Relaxed surfaces of Au2Ni9O13 (Cm)

Miller indices refer to the conventional cell with roughly a = 5.0 Å, b = 8.7 Å, c = 34.5 Å, beta = 90.2°. A slab's termination, or an adsorbate's site, needn't be the most stable one. Unless it was free, the lattice is the bulk crystal's, which may come from another functional.

A (001) slab (6 Au, 27 Ni and 39 O atoms, net moment 2.1 μB), relaxed in r2SCAN with the first 56 atoms held:
72
Lattice="5.0124 0 0 -2.4767 4.3568 0 0 0 46.8993" pbc="T T F"
O 4.113 1.305 11.045
O -0.933 4.215 11.025
O 1.528 2.689 11.068
Au 4.076 1.283 13.092
Au 1.56 2.726 13.118
Au -0.935 4.191 13.085
O 4.055 1.271 15.124
O -0.932 4.186 15.121
O 1.574 2.736 15.191
Ni 2.379 1.296 16.139
Ni -0.09 2.731 16.136
Ni 2.399 4.165 16.14
O 0.636 1.143 17.231
O 3.368 2.736 17.226
O 0.665 4.315 17.228
Ni 4.05 1.292 18.52
Ni -0.924 4.185 18.521
O 2.477 1.125 19.772
O -0.292 2.736 19.771
O 2.435 4.238 19.863
Ni 0.743 1.331 20.894
Ni 3.216 2.809 20.893
Ni 0.807 4.211 20.893
O 1.589 2.78 21.914
O 4.019 1.534 22.004
O -0.701 4.279 22.003
Ni 2.452 1.355 23.275
Ni -0.061 2.831 23.27
O 0.664 4.275 24.511
O 0.783 1.463 24.558
O 3.367 2.674 24.551
Ni 4.143 1.373 25.626
Ni 1.634 2.872 25.628
Ni -0.888 4.3 25.626
O 4.954 0.027 26.736
O 2.544 1.409 26.792
O -0.048 2.883 26.838
Ni 0.759 1.362 28.109
Ni 3.288 2.883 28.109
Ni 0.85 4.301 28.11
O 4.092 1.469 29.209
O 1.589 2.763 29.202
O -0.785 4.306 29.201
Ni 2.464 1.39 30.409
Ni -0.045 2.853 30.408
O 3.378 2.689 31.744
O 0.628 4.286 31.741
O 0.864 1.533 31.793
Ni 4.16 1.366 32.812
Ni 1.663 2.901 32.81
Ni -0.906 4.312 32.81
O 2.48 4.303 33.702
O 2.502 1.421 33.81
O -0.033 2.901 33.812
Au 2.482 1.472 35.806
Au 0.017 2.897 35.806
Au 0.629 1.583 7.092
O 0.694 1.349 9.053
O 3.256 2.744 9.146
O 0.733 4.171 9.147
Ni 2.408 1.295 10.04
Ni 2.4 4.18 10.043
Ni -0.112 2.76 10.063
O 2.476 1.494 37.814
O -0.015 2.881 37.816
O 4.978 0.004 37.902
Ni 1.585 0.006 38.833
Ni 4.139 1.446 38.785
Ni 1.644 2.924 38.787
O 3.276 0.009 39.674
O 0.771 1.533 39.697
O 3.283 2.833 39.699

A (001) slab with H2O added as an adsorbate (6 Au, 2 H, 27 Ni and 40 O atoms, net moment 2.2 μB), relaxed in r2SCAN with the first 65 atoms held:
75
Lattice="-2.4767 4.3568 0 -5.0124 0 0 0 0 46.8993" pbc="T T F"
O -1.729 2.833 5.95
O -1.736 0.009 5.975
O -4.241 1.533 5.952
Ni -3.427 0.006 6.816
Ni -0.873 1.446 6.864
Ni -3.368 2.924 6.862
O -0.034 0.004 7.747
O -2.537 1.494 7.836
O -5.027 2.881 7.833
Au -2.53 1.472 9.843
Au -4.995 2.897 9.843
O -2.511 1.421 11.839
O -5.046 2.901 11.838
O -2.532 4.303 11.947
Ni -0.852 1.366 12.837
Ni -3.35 2.901 12.839
Ni -5.919 4.312 12.84
O -4.148 1.533 13.856
O -1.634 2.689 13.905
O -4.384 4.286 13.908
Ni -2.548 1.39 15.24
Ni -5.057 2.853 15.241
O -0.921 1.469 16.44
O -3.423 2.763 16.448
O -5.797 4.306 16.448
Ni -4.254 1.362 17.54
Ni -1.725 2.883 17.54
Ni -4.162 4.301 17.539
O -5.06 2.883 18.812
O -0.058 0.027 18.913
O -2.469 1.409 18.857
Ni -0.869 1.373 20.023
Ni -3.379 2.872 20.021
Ni -5.9 4.3 20.023
O -4.229 1.463 21.091
O -1.645 2.674 21.098
O -4.348 4.275 21.138
Ni -2.56 1.355 22.375
Ni -5.073 2.831 22.379
O -0.993 1.534 23.645
O -5.713 4.279 23.646
O -3.423 2.78 23.735
Ni -4.27 1.331 24.755
Ni -1.796 2.809 24.757
Ni -4.206 4.211 24.756
O -2.578 4.238 25.786
O -2.535 1.125 25.878
O -5.304 2.736 25.878
Ni -0.962 1.292 27.129
Ni -5.937 4.185 27.128
O -4.376 1.143 28.418
O -1.644 2.736 28.423
O -4.347 4.315 28.421
Ni -2.634 1.296 29.511
Ni -5.103 2.731 29.513
Ni -2.614 4.165 29.509
O -0.958 1.271 30.525
O -3.438 2.736 30.458
O -5.945 4.186 30.528
Au -3.452 2.726 32.531
Au -0.936 1.283 32.558
Au -5.947 4.191 32.564
O -0.9 1.305 34.605
O -3.484 2.689 34.581
O -5.946 4.215 34.624
Ni -2.617 1.299 35.594
Ni -5.132 2.767 35.584
Ni -2.616 4.194 35.617
O -1.734 2.767 36.522
O -4.306 4.183 36.507
O -4.368 1.398 36.656
Au -3.529 2.133 38.298
H -6.343 2.795 39.323
H -7.198 4.052 39.298
O -2.188 3.136 39.634

A (001) slab (6 Au, 27 Ni and 39 O atoms, net moment 2.1 μB), relaxed in r2SCAN with the first 65 atoms held:
72
Lattice="-2.4767 4.3568 0 -5.0124 0 0 0 0 46.8993" pbc="T T F"
O -1.729 2.833 5.95
O -1.736 0.009 5.975
O -4.241 1.533 5.952
Ni -3.427 0.006 6.816
Ni -0.873 1.446 6.864
Ni -3.368 2.924 6.862
O -0.034 0.004 7.747
O -2.537 1.494 7.836
O -5.027 2.881 7.833
Au -2.53 1.472 9.843
Au -4.995 2.897 9.843
O -2.511 1.421 11.839
O -5.046 2.901 11.838
O -2.532 4.303 11.947
Ni -0.852 1.366 12.837
Ni -3.35 2.901 12.839
Ni -5.919 4.312 12.84
O -4.148 1.533 13.856
O -1.634 2.689 13.905
O -4.384 4.286 13.908
Ni -2.548 1.39 15.24
Ni -5.057 2.853 15.241
O -0.921 1.469 16.44
O -3.423 2.763 16.448
O -5.797 4.306 16.448
Ni -4.254 1.362 17.54
Ni -1.725 2.883 17.54
Ni -4.162 4.301 17.539
O -5.06 2.883 18.812
O -0.058 0.027 18.913
O -2.469 1.409 18.857
Ni -0.869 1.373 20.023
Ni -3.379 2.872 20.021
Ni -5.9 4.3 20.023
O -4.229 1.463 21.091
O -1.645 2.674 21.098
O -4.348 4.275 21.138
Ni -2.56 1.355 22.375
Ni -5.073 2.831 22.379
O -0.993 1.534 23.645
O -5.713 4.279 23.646
O -3.423 2.78 23.735
Ni -4.27 1.331 24.755
Ni -1.796 2.809 24.757
Ni -4.206 4.211 24.756
O -2.578 4.238 25.786
O -2.535 1.125 25.878
O -5.304 2.736 25.878
Ni -0.962 1.292 27.129
Ni -5.937 4.185 27.128
O -4.376 1.143 28.418
O -1.644 2.736 28.423
O -4.347 4.315 28.421
Ni -2.634 1.296 29.511
Ni -5.103 2.731 29.513
Ni -2.614 4.165 29.509
O -0.958 1.271 30.525
O -3.438 2.736 30.458
O -5.945 4.186 30.528
Au -3.452 2.726 32.531
Au -0.936 1.283 32.558
Au -5.947 4.191 32.564
O -0.9 1.305 34.605
O -3.484 2.689 34.581
O -5.946 4.215 34.624
Ni -2.615 1.299 35.596
Ni -5.13 2.767 35.587
Ni -2.615 4.194 35.616
O -1.759 2.765 36.532
O -4.296 4.175 36.514
O -4.341 1.394 36.61
Au -3.525 2.228 38.312

A (001) slab with NH3 added as an adsorbate (6 Au, 3 H, 1 N, 27 Ni and 39 O atoms, net moment 2.2 μB), relaxed in r2SCAN with the first 65 atoms held:
76
Lattice="-2.4767 4.3568 0 -5.0124 0 0 0 0 46.8993" pbc="T T F"
O -1.729 2.833 5.95
O -1.736 0.009 5.975
O -4.241 1.533 5.952
Ni -3.427 0.006 6.816
Ni -0.873 1.446 6.864
Ni -3.368 2.924 6.862
O -0.034 0.004 7.747
O -2.537 1.494 7.836
O -5.027 2.881 7.833
Au -2.53 1.472 9.843
Au -4.995 2.897 9.843
O -2.511 1.421 11.839
O -5.046 2.901 11.838
O -2.532 4.303 11.947
Ni -0.852 1.366 12.837
Ni -3.35 2.901 12.839
Ni -5.919 4.312 12.84
O -4.148 1.533 13.856
O -1.634 2.689 13.905
O -4.384 4.286 13.908
Ni -2.548 1.39 15.24
Ni -5.057 2.853 15.241
O -0.921 1.469 16.44
O -3.423 2.763 16.448
O -5.797 4.306 16.448
Ni -4.254 1.362 17.54
Ni -1.725 2.883 17.54
Ni -4.162 4.301 17.539
O -5.06 2.883 18.812
O -0.058 0.027 18.913
O -2.469 1.409 18.857
Ni -0.869 1.373 20.023
Ni -3.379 2.872 20.021
Ni -5.9 4.3 20.023
O -4.229 1.463 21.091
O -1.645 2.674 21.098
O -4.348 4.275 21.138
Ni -2.56 1.355 22.375
Ni -5.073 2.831 22.379
O -0.993 1.534 23.645
O -5.713 4.279 23.646
O -3.423 2.78 23.735
Ni -4.27 1.331 24.755
Ni -1.796 2.809 24.757
Ni -4.206 4.211 24.756
O -2.578 4.238 25.786
O -2.535 1.125 25.878
O -5.304 2.736 25.878
Ni -0.962 1.292 27.129
Ni -5.937 4.185 27.128
O -4.376 1.143 28.418
O -1.644 2.736 28.423
O -4.347 4.315 28.421
Ni -2.634 1.296 29.511
Ni -5.103 2.731 29.513
Ni -2.614 4.165 29.509
O -0.958 1.271 30.525
O -3.438 2.736 30.458
O -5.945 4.186 30.528
Au -3.452 2.726 32.531
Au -0.936 1.283 32.558
Au -5.947 4.191 32.564
O -0.9 1.305 34.605
O -3.484 2.689 34.581
O -5.946 4.215 34.624
Ni -2.61 1.312 35.635
Ni -5.122 2.773 35.582
Ni -2.601 4.196 35.58
O -1.736 2.801 36.514
O -4.286 4.151 36.514
O -4.347 1.426 36.665
Au -5.446 1.039 38.292
H -2.815 0.836 39.211
H -4.578 3.732 39.194
N -1.964 0.343 39.497
H -1.894 0.37 40.506
